Relaxed crystal structures

YGaCl (P-3m1), relaxed in r2SCAN+rVV10:
{"group": "P-3m1", "cell": {"a": 4.043, "c": 10.109}, "sites": [["Y", "2c", 0, 0, 0.2043], ["Ga", "2d", "1/3", "2/3", 0.0342], ["Cl", "2d", "1/3", "2/3", 0.6405]]}

YCoCl6 (R3), relaxed in r2SCAN+rVV10:
{"group": "R3", "cell": {"a": 6.293, "c": 17.08}, "sites": [["Y", "3a", 0, 0, 0.3333], ["Co", "3a", 0, 0, 0.6611], ["Cl", "9b", 0.3819, 0.0387, 0.9156], ["Cl", "9b", 0.682, 0.051, 0.0734]]}

AgYCl6 (C2), relaxed in r2SCAN+rVV10:
{"group": "C2", "cell": {"a": 6.897, "b": 10.491, "c": 6.668, "beta": 113}, "sites": [["Ag", "2a", 0, 0, 0], ["Y", "2a", 0, 0.3609, 0], ["Cl", "4c", 0.2169, 0.1566, 0.2315], ["Cl", "4c", 0.2316, 0.8413, 0.2117], ["Cl", "4c", 0.7557, 1.0042, 0.2776]]}

YPoCl (Pmmn), relaxed in r2SCAN+rVV10:
{"group": "Pmmn", "origin": 1, "cell": {"a": 4.185, "b": 6.226, "c": 7.922}, "sites": [["Y", "2b", 0, 0.5, 0.1505], ["Po", "2a", 0, 0, 0.1499], ["Cl", "2a", 0, 0, 0.6411]]}

YPoCl (Cmcm), relaxed in r2SCAN+rVV10:
{"group": "Cmcm", "cell": {"a": 4.201, "b": 14.924, "c": 6.247}, "sites": [["Y", "4c", 0, 0.3267, 0.25], ["Po", "4c", 0, 0.6674, 0.25], ["Cl", "4c", 0, 0.9357, 0.25]]}

GaTaCl6 (R3), relaxed in r2SCAN+rVV10:
{"group": "R3", "cell": {"a": 6.795, "c": 16.336}, "sites": [["Ga", "3a", 0, 0, 0.3333], ["Ta", "3a", 0, 0, 0.6487], ["Cl", "9b", 0.4003, 0.031, 0.8991], ["Cl", "9b", 0.7098, 0.0731, 0.0644]]}

GaPaCl6 (R3), relaxed in r2SCAN:
{"group": "R3", "cell": {"a": 7.353, "c": 17.544}, "sites": [["Ga", "3a", 0, 0, 0.3333], ["Pa", "3a", 0, 0, 0.6532], ["Cl", "9b", 0.4029, 0.0238, 0.9046], ["Cl", "9b", 0.6923, 0.0614, 0.069]]}

YGaI6 (R3), relaxed in r2SCAN+rVV10:
{"group": "R3", "cell": {"a": 7.283, "c": 20.395}, "sites": [["Y", "3a", 0, 0, 0.3333], ["Ga", "3a", 0, 0, 0.6642], ["I", "9b", 0.3593, 0.0197, 0.916], ["I", "9b", 0.6713, 0.0253, 0.0797]]}

YAuCl6 (C2), relaxed in r2SCAN+rVV10:
{"group": "C2", "cell": {"a": 6.946, "b": 10.502, "c": 6.776, "beta": 113.9}, "sites": [["Au", "2a", 0, 0, 0], ["Y", "2a", 0, 0.3653, 0], ["Cl", "4c", 0.2182, 0.1553, 0.2225], ["Cl", "4c", 0.2294, 0.8432, 0.2067], ["Cl", "4c", 0.7452, 0.0037, 0.2892]]}

YAuCl6 (C2), relaxed in r2SCAN:
{"group": "C2", "cell": {"a": 7.079, "b": 10.72, "c": 7.031, "beta": 112.33}, "sites": [["Au", "2a", 0, 0, 0], ["Y", "2a", 0, 0.3622, 0], ["Cl", "4c", 0.2064, 0.1531, 0.2096], ["Cl", "4c", 0.2229, 0.8468, 0.1937], ["Cl", "4c", 0.7369, -0.0061, 0.2797]]}
